Relaxed structures from a DFT study of the Si vacancy at the Si core of the Lomer edge dislocation in SiC (F-43m)

They can include metastable forms and reference structures, such as a clean host or a free molecule. Learned potentials proposed many of the starting structures, and made any amorphous part.

The defect in the perfect supercell (C288Si287), relaxed in r2SCAN:
575
Lattice="16.0065 -15.0911 0 16.0065 15.0911 0 0 0 12.3218" pbc="T T T"
C 16.007 -13.205 0
Si 17.786 -12.576 0
C 12.45 -10.69 0
C 17.785 -10.69 0.001
Si 14.228 -10.061 0
Si 19.563 -10.061 0.001
C 8.893 -8.174 0
C 14.228 -8.175 0
C 19.562 -8.175 0.002
Si 10.671 -7.546 0
Si 16.006 -7.546 0.001
Si 21.341 -7.545 0.002
C 10.671 -5.66 0
C 16.005 -5.66 0.001
C 21.327 -5.658 0.011
Si 7.115 -5.03 0
Si 12.449 -5.031 0
Si 17.783 -5.03 0.001
Si 23.113 -5.02 0.021
C 7.115 -3.144 0
C 12.449 -3.145 0.001
C 17.784 -3.144 0.001
C 23.113 -3.14 0.006
Si 3.559 -2.515 0
Si 8.893 -2.516 0
Si 14.228 -2.516 0.001
Si 19.562 -2.515 0.001
Si 24.887 -2.52 0.01
C 3.558 -0.629 0
C 8.893 -0.63 0.001
C 14.228 -0.63 0.001
C 19.562 -0.628 0
C 24.894 -0.62 0.003
C 30.236 -0.629 -0.001
Si 0.002 0 0
Si 5.336 -0.001 0
Si 10.671 -0.002 0.001
Si 16.006 0 0
Si 21.341 0.001 0
C 5.336 1.885 0.001
C 10.672 1.884 0.001
C 16.006 1.886 0
C 21.341 1.887 -0.001
C 26.677 1.886 -0.001
Si 7.114 2.513 0.001
Si 12.451 2.512 0.001
Si 17.785 2.515 0
Si 23.12 2.517 -0.001
Si 28.456 2.515 -0.001
C 7.114 4.398 0.002
C 12.451 4.397 0.001
C 17.785 4.402 0
C 23.12 4.403 -0.001
Si 8.893 5.023 0.003
Si 14.229 5.029 0
Si 19.563 5.031 -0.001
Si 24.899 5.031 -0.001
C 8.893 6.907 0.004
C 14.229 6.916 0
C 19.564 6.917 -0.001
Si 16.008 7.545 0
Si 21.342 7.546 0
C 16.011 9.432 -0.001
C 21.343 9.432 0
Si 17.788 10.061 -0.001
C 17.787 11.947 -0.001
C 10.762 9.355 0.157
Si 15.117 -12.577 1.54
C 15.117 -10.69 1.54
C 20.453 -10.69 1.541
Si 11.56 -10.061 1.54
Si 16.895 -10.061 1.541
C 11.56 -8.175 1.54
C 16.895 -8.175 1.541
C 22.232 -8.174 1.542
Si 8.003 -7.545 1.54
Si 13.338 -7.546 1.54
Si 18.673 -7.546 1.542
C 8.004 -5.659 1.54
C 13.338 -5.66 1.541
C 18.668 -5.659 1.544
C 24.003 -5.658 1.548
Si 9.782 -5.031 1.54
Si 15.116 -5.031 1.541
Si 20.444 -5.029 1.548
Si 25.772 -5.024 1.542
C 4.447 -3.144 1.54
C 9.782 -3.145 1.54
C 15.116 -3.145 1.541
C 20.448 -3.142 1.543
C 25.784 -3.144 1.54
Si 6.226 -2.515 1.54
Si 11.56 -2.516 1.541
Si 16.894 -2.515 1.541
Si 22.225 -2.511 1.544
Si 27.565 -2.518 1.536
C 0.89 -0.629 1.54
C 6.225 -0.629 1.541
C 11.56 -0.63 1.541
C 16.895 -0.629 1.54
C 22.228 -0.626 1.542
C 27.566 -0.632 1.538
Si 2.669 0 1.54
Si 8.004 -0.001 1.541
Si 13.339 -0.002 1.541
Si 18.673 0.001 1.54
Si 24.006 0.005 1.543
Si 29.345 -0.001 1.539
C 2.668 1.886 1.54
C 8.003 1.885 1.541
C 13.339 1.884 1.541
C 18.674 1.887 1.54
C 24.008 1.89 1.541
C 29.345 1.885 1.539
Si 4.447 2.515 1.541
Si 9.782 2.512 1.542
Si 15.117 2.514 1.541
Si 20.452 2.516 1.54
Si 25.788 2.515 1.539
C 9.783 4.397 1.543
C 15.118 4.401 1.54
C 20.453 4.403 1.54
C 25.788 4.402 1.54
Si 6.225 5.03 1.541
Si 11.563 5.02 1.544
Si 16.896 5.03 1.54
Si 22.231 5.032 1.54
C 11.565 6.901 1.548
C 16.897 6.917 1.54
C 22.232 6.918 1.54
Si 8.004 7.545 1.541
Si 13.339 7.543 1.54
Si 18.675 7.546 1.54
C 13.349 9.43 1.543
C 18.677 9.432 1.54
Si 15.125 10.061 1.541
Si 20.454 10.061 1.54
C 15.12 11.947 1.539
Si 16.898 12.576 1.54
C 16.007 -13.205 3.08
Si 17.785 -12.576 3.081
C 12.449 -10.69 3.08
C 17.785 -10.69 3.081
Si 14.228 -10.062 3.081
Si 19.564 -10.061 3.081
C 8.892 -8.174 3.08
C 14.227 -8.175 3.081
C 19.563 -8.174 3.082
Si 10.671 -7.546 3.08
Si 16.006 -7.546 3.081
Si 21.342 -7.545 3.082
C 10.671 -5.66 3.081
C 16.004 -5.66 3.082
C 21.338 -5.658 3.084
Si 7.115 -5.03 3.08
Si 12.449 -5.031 3.081
Si 17.781 -5.03 3.083
Si 23.116 -5.029 3.086
C 7.115 -3.144 3.08
C 12.449 -3.145 3.081
C 17.782 -3.144 3.082
C 23.117 -3.142 3.082
C 28.455 -3.145 3.077
Si 3.558 -2.515 3.08
Si 8.893 -2.516 3.081
Si 14.227 -2.516 3.081
Si 19.56 -2.513 3.082
Si 24.896 -2.513 3.08
C 3.558 -0.628 3.08
C 8.893 -0.63 3.081
C 14.228 -0.63 3.081
C 19.561 -0.627 3.081
C 24.897 -0.628 3.08
C 30.235 -0.63 3.079
Si 0 0 3.08
Si 5.336 0 3.081
Si 10.671 -0.001 3.081
Si 16.006 0 3.081
Si 21.339 0.003 3.081
Si 26.677 -0.001 3.079
C 5.336 1.886 3.081
C 10.672 1.884 3.082
C 16.006 1.886 3.081
C 21.34 1.889 3.08
C 26.677 1.886 3.079
Si 7.115 2.515 3.081
Si 12.451 2.511 3.083
Si 17.784 2.516 3.08
Si 23.119 2.518 3.08
Si 28.456 2.514 3.08
C 7.115 4.402 3.082
C 12.452 4.396 3.084
C 17.785 4.402 3.08
C 23.12 4.404 3.08
Si 8.893 5.03 3.082
Si 14.229 5.029 3.081
Si 19.563 5.031 3.08
Si 24.899 5.031 3.08
C 8.893 6.917 3.082
C 14.23 6.915 3.081
C 19.564 6.917 3.08
Si 10.672 7.544 3.08
Si 16.008 7.545 3.08
Si 21.343 7.546 3.08
C 10.67 9.431 3.087
C 16.011 9.431 3.081
C 21.344 9.433 3.08
Si 12.45 10.059 3.078
Si 17.788 10.061 3.08
C 17.787 11.947 3.08
Si 14.228 12.575 3.079
Si 15.117 -12.576 4.62
C 15.117 -10.69 4.621
C 20.453 -10.689 4.622
Si 11.56 -10.061 4.62
Si 16.896 -10.061 4.621
C 11.56 -8.175 4.621
C 16.896 -8.175 4.621
C 22.232 -8.174 4.622
Si 8.003 -7.545 4.62
Si 13.338 -7.546 4.621
Si 18.674 -7.545 4.622
C 8.004 -5.659 4.62
C 13.337 -5.66 4.621
C 18.672 -5.659 4.622
C 24.007 -5.658 4.623
Si 9.782 -5.031 4.621
Si 15.115 -5.031 4.622
Si 20.45 -5.029 4.623
Si 25.785 -5.028 4.621
C 4.448 -3.143 4.62
C 9.782 -3.144 4.621
C 15.116 -3.145 4.621
C 20.45 -3.143 4.622
C 25.786 -3.142 4.618
Si 6.226 -2.515 4.621
Si 11.56 -2.516 4.621
Si 16.893 -2.515 4.622
Si 22.228 -2.512 4.621
Si 27.567 -2.516 4.619
C 0.89 -0.629 4.62
C 6.226 -0.629 4.621
C 11.561 -0.63 4.622
C 16.894 -0.629 4.621
C 22.229 -0.626 4.62
C 27.567 -0.629 4.619
Si 2.668 0 4.62
Si 8.004 0 4.621
Si 13.339 -0.002 4.622
Si 18.672 0.002 4.621
Si 24.008 0.002 4.619
Si 29.345 -0.001 4.62
C 2.668 1.887 4.621
C 8.004 1.886 4.622
C 13.34 1.883 4.622
C 18.673 1.888 4.621
C 24.008 1.888 4.619
C 29.345 1.886 4.62
Si 4.447 2.515 4.621
Si 9.783 2.515 4.622
Si 15.118 2.514 4.621
Si 20.451 2.517 4.62
Si 25.788 2.515 4.62
C 9.783 4.402 4.622
C 15.119 4.4 4.621
C 20.452 4.403 4.62
C 25.788 4.402 4.62
Si 6.226 5.031 4.622
Si 11.562 5.029 4.622
Si 16.897 5.03 4.621
Si 22.231 5.032 4.62
C 11.561 6.916 4.622
C 16.898 6.916 4.62
C 22.231 6.918 4.62
Si 8.004 7.546 4.623
Si 13.34 7.545 4.621
Si 18.676 7.546 4.62
C 13.341 9.432 4.619
C 18.678 9.432 4.62
Si 15.12 10.06 4.62
Si 20.455 10.061 4.62
C 15.118 11.947 4.619
Si 16.897 12.576 4.62
C 16.007 -13.205 6.161
Si 17.786 -12.576 6.161
C 12.449 -10.69 6.161
C 17.786 -10.689 6.161
Si 14.228 -10.061 6.161
Si 19.564 -10.06 6.162
C 8.892 -8.174 6.16
C 14.228 -8.175 6.161
C 19.564 -8.174 6.162
Si 10.671 -7.546 6.161
Si 16.006 -7.546 6.161
Si 21.343 -7.545 6.163
C 10.671 -5.66 6.161
C 16.004 -5.66 6.161
C 21.34 -5.658 6.162
Si 7.115 -5.03 6.161
Si 12.449 -5.031 6.161
Si 17.782 -5.03 6.161
Si 23.118 -5.028 6.161
C 7.115 -3.144 6.161
C 12.449 -3.145 6.161
C 17.782 -3.144 6.161
C 23.118 -3.141 6.159
C 28.456 -3.144 6.16
Si 3.559 -2.514 6.16
Si 8.893 -2.516 6.161
Si 14.227 -2.516 6.162
Si 19.56 -2.513 6.161
Si 24.896 -2.511 6.155
C 3.558 -0.628 6.161
C 8.893 -0.629 6.161
C 14.228 -0.63 6.162
C 19.561 -0.627 6.16
C 24.897 -0.626 6.157
C 30.235 -0.629 6.16
Si 0.001 0 6.16
Si 5.337 0.001 6.161
Si 10.671 -0.001 6.161
Si 16.006 0 6.162
Si 21.339 0.003 6.159
Si 26.677 0 6.159
C 5.336 1.887 6.161
C 10.672 1.885 6.162
C 16.007 1.886 6.162
C 21.34 1.889 6.16
C 26.677 1.886 6.16
Si 7.115 2.516 6.162
Si 12.451 2.512 6.161
Si 17.785 2.516 6.161
Si 23.119 2.519 6.159
Si 28.456 2.515 6.16
C 7.115 4.402 6.162
C 12.452 4.398 6.16
C 17.785 4.402 6.161
C 23.12 4.404 6.16
Si 8.894 5.031 6.163
Si 14.229 5.029 6.161
Si 19.564 5.031 6.161
Si 24.899 5.031 6.16
C 8.894 6.919 6.164
C 14.23 6.916 6.16
C 19.564 6.918 6.161
Si 10.673 7.546 6.164
Si 16.009 7.545 6.16
Si 21.343 7.546 6.161
C 10.672 9.433 6.154
C 16.013 9.432 6.157
C 21.344 9.433 6.16
Si 12.452 10.061 6.161
Si 17.79 10.061 6.159
C 17.787 11.948 6.16
Si 14.229 12.576 6.16
Si 15.118 -12.576 7.701
C 15.117 -10.69 7.701
C 20.454 -10.689 7.702
Si 11.56 -10.061 7.701
Si 16.896 -10.061 7.702
C 11.56 -8.175 7.701
C 16.896 -8.175 7.702
C 22.234 -8.172 7.704
Si 8.004 -7.545 7.701
Si 13.339 -7.546 7.701
Si 18.674 -7.545 7.702
C 8.004 -5.659 7.701
C 13.338 -5.66 7.702
C 18.67 -5.659 7.701
C 24.009 -5.655 7.701
Si 9.782 -5.031 7.701
Si 15.116 -5.031 7.702
Si 20.447 -5.028 7.699
Si 25.777 -5.016 7.699
C 4.448 -3.144 7.701
C 9.782 -3.144 7.701
C 15.117 -3.145 7.702
C 20.449 -3.142 7.7
C 25.786 -3.138 7.693
Si 6.226 -2.515 7.701
Si 11.56 -2.516 7.702
Si 16.895 -2.515 7.702
Si 22.226 -2.511 7.697
Si 27.567 -2.515 7.7
C 0.891 -0.628 7.7
C 6.226 -0.629 7.701
C 11.56 -0.63 7.702
C 16.895 -0.629 7.702
C 22.228 -0.625 7.698
C 27.567 -0.629 7.7
Si 2.669 0.001 7.701
Si 8.004 -0.001 7.701
Si 13.339 -0.002 7.702
Si 18.673 0.001 7.702
Si 24.005 0.008 7.694
Si 29.346 0 7.7
C 2.669 1.887 7.701
C 8.004 1.886 7.702
C 13.34 1.884 7.702
C 18.674 1.887 7.701
C 24.007 1.892 7.698
C 29.346 1.886 7.7
Si 4.447 2.516 7.702
Si 9.782 2.514 7.702
Si 15.117 2.515 7.702
Si 20.452 2.517 7.701
Si 25.788 2.516 7.7
C 9.783 4.4 7.702
C 15.118 4.401 7.702
C 20.453 4.403 7.701
C 25.788 4.403 7.7
Si 6.226 5.032 7.703
Si 11.563 5.024 7.701
Si 16.896 5.031 7.701
Si 22.231 5.032 7.7
C 11.565 6.908 7.698
C 16.897 6.917 7.701
C 22.232 6.918 7.701
Si 8.006 7.549 7.706
Si 13.341 7.546 7.701
Si 18.675 7.546 7.701
C 13.356 9.433 7.693
C 18.677 9.432 7.7
Si 15.129 10.062 7.697
Si 20.455 10.061 7.701
C 15.122 11.948 7.699
Si 16.899 12.577 7.7
C 10.774 9.372 9.084
C 16.008 -13.204 9.241
Si 17.786 -12.575 9.241
C 12.45 -10.689 9.241
C 17.786 -10.689 9.242
Si 14.228 -10.061 9.241
Si 19.564 -10.06 9.242
C 8.893 -8.174 9.241
C 14.228 -8.175 9.242
C 19.564 -8.174 9.242
Si 10.671 -7.546 9.241
Si 16.006 -7.546 9.242
Si 21.343 -7.544 9.244
C 10.671 -5.66 9.242
C 16.005 -5.66 9.242
C 21.332 -5.657 9.238
Si 7.115 -5.03 9.241
Si 12.449 -5.031 9.242
Si 17.783 -5.03 9.242
Si 23.121 -5.017 9.232
C 7.115 -3.144 9.241
C 12.449 -3.145 9.242
C 17.784 -3.144 9.242
C 23.115 -3.138 9.236
C 28.465 -3.141 9.238
Si 3.559 -2.515 9.241
Si 8.893 -2.516 9.242
Si 14.228 -2.516 9.242
Si 19.562 -2.514 9.242
Si 24.887 -2.511 9.221
C 3.558 -0.628 9.241
C 8.893 -0.63 9.242
C 14.228 -0.63 9.242
C 19.562 -0.628 9.242
C 24.893 -0.615 9.231
C 30.238 -0.627 9.24
Si 0.003 0.001 9.24
Si 5.337 0 9.242
Si 10.671 -0.001 9.242
Si 16.006 0 9.242
Si 21.341 0.001 9.241
Si 26.677 0 9.239
C 5.336 1.886 9.242
C 10.672 1.885 9.242
C 16.006 1.886 9.242
C 21.341 1.888 9.241
C 26.678 1.888 9.24
Si 7.115 2.514 9.242
Si 12.451 2.512 9.242
Si 17.785 2.516 9.242
Si 23.12 2.517 9.24
Si 28.456 2.515 9.241
C 7.115 4.4 9.243
C 12.451 4.397 9.242
C 17.785 4.402 9.241
C 23.12 4.403 9.241
Si 8.894 5.027 9.243
Si 14.229 5.03 9.242
Si 19.564 5.031 9.241
Si 24.899 5.031 9.241
C 8.894 6.914 9.245
C 14.229 6.917 9.242
C 19.564 6.917 9.241
Si 16.008 7.546 9.241
Si 21.343 7.546 9.241
C 16.012 9.432 9.24
C 21.343 9.432 9.241
Si 12.472 10.07 9.245
Si 17.789 10.061 9.241
C 17.788 11.948 9.24
Si 14.235 12.578 9.239
Si 10.671 7.532 9.253
Si 15.119 -12.575 10.781
C 15.118 -10.689 10.782
C 20.451 -10.692 10.783
Si 11.56 -10.061 10.781
Si 16.896 -10.06 10.782
C 11.56 -8.175 10.781
C 16.896 -8.174 10.782
C 22.226 -8.183 10.784
Si 8.003 -7.545 10.781
Si 13.339 -7.546 10.782
Si 18.674 -7.545 10.783
C 8.004 -5.659 10.781
C 13.338 -5.66 10.782
C 18.672 -5.659 10.783
C 23.821 -5.72 10.793
Si 9.782 -5.031 10.782
Si 15.116 -5.031 10.782
Si 20.451 -5.03 10.784
C 4.448 -3.144 10.781
C 9.782 -3.145 10.782
C 15.117 -3.145 10.782
C 20.452 -3.143 10.782
C 25.783 -2.946 10.771
Si 6.226 -2.515 10.782
Si 11.56 -2.516 10.782
Si 16.895 -2.515 10.782
Si 22.23 -2.514 10.781
Si 27.584 -2.521 10.777
C 0.891 -0.628 10.781
C 6.225 -0.629 10.782
C 11.56 -0.63 10.782
C 16.895 -0.629 10.782
C 22.23 -0.628 10.781
C 27.573 -0.622 10.779
Si 2.669 0 10.781
Si 8.004 -0.001 10.782
Si 13.339 -0.002 10.782
Si 18.673 0 10.782
Si 24.009 0.001 10.779
Si 29.35 0.003 10.78
C 2.668 1.886 10.782
C 8.004 1.885 10.783
C 13.34 1.884 10.782
C 18.674 1.887 10.782
C 24.009 1.888 10.78
C 29.347 1.889 10.781
Si 4.446 2.514 10.782
Si 9.783 2.512 10.783
Si 15.117 2.515 10.782
Si 20.452 2.516 10.781
Si 25.788 2.515 10.781
C 9.783 4.398 10.783
C 15.118 4.401 10.782
C 20.453 4.402 10.781
C 25.788 4.402 10.781
Si 6.224 5.024 10.784
Si 11.563 5.023 10.783
Si 16.896 5.03 10.781
Si 22.231 5.031 10.781
C 11.563 6.907 10.784
C 16.897 6.917 10.781
C 22.231 6.918 10.781
Si 8.014 7.532 10.787
Si 13.34 7.545 10.782
Si 18.675 7.546 10.781
C 13.349 9.432 10.78
C 18.677 9.432 10.781
Si 15.125 10.061 10.781
Si 20.455 10.061 10.781
C 15.121 11.948 10.78
Si 16.899 12.577 10.781
C 28.46 -3.145 12.319
Si 26.677 -0.002 12.319
Si 10.669 7.522 12.318
Si 12.462 10.066 12.31
Si 14.232 12.576 12.32
